Relaxed crystal structures

Rh4C (R-3m), no spin, relaxed in r2SCAN:
{"group": "R-3m", "cell": {"a": 2.804, "c": 27.449}, "sites": [["Rh", "6c", 0, 0, 0.3798], ["Rh", "6c", 0, 0, 0.1289], ["C", "3a", 0, 0, 0]]}
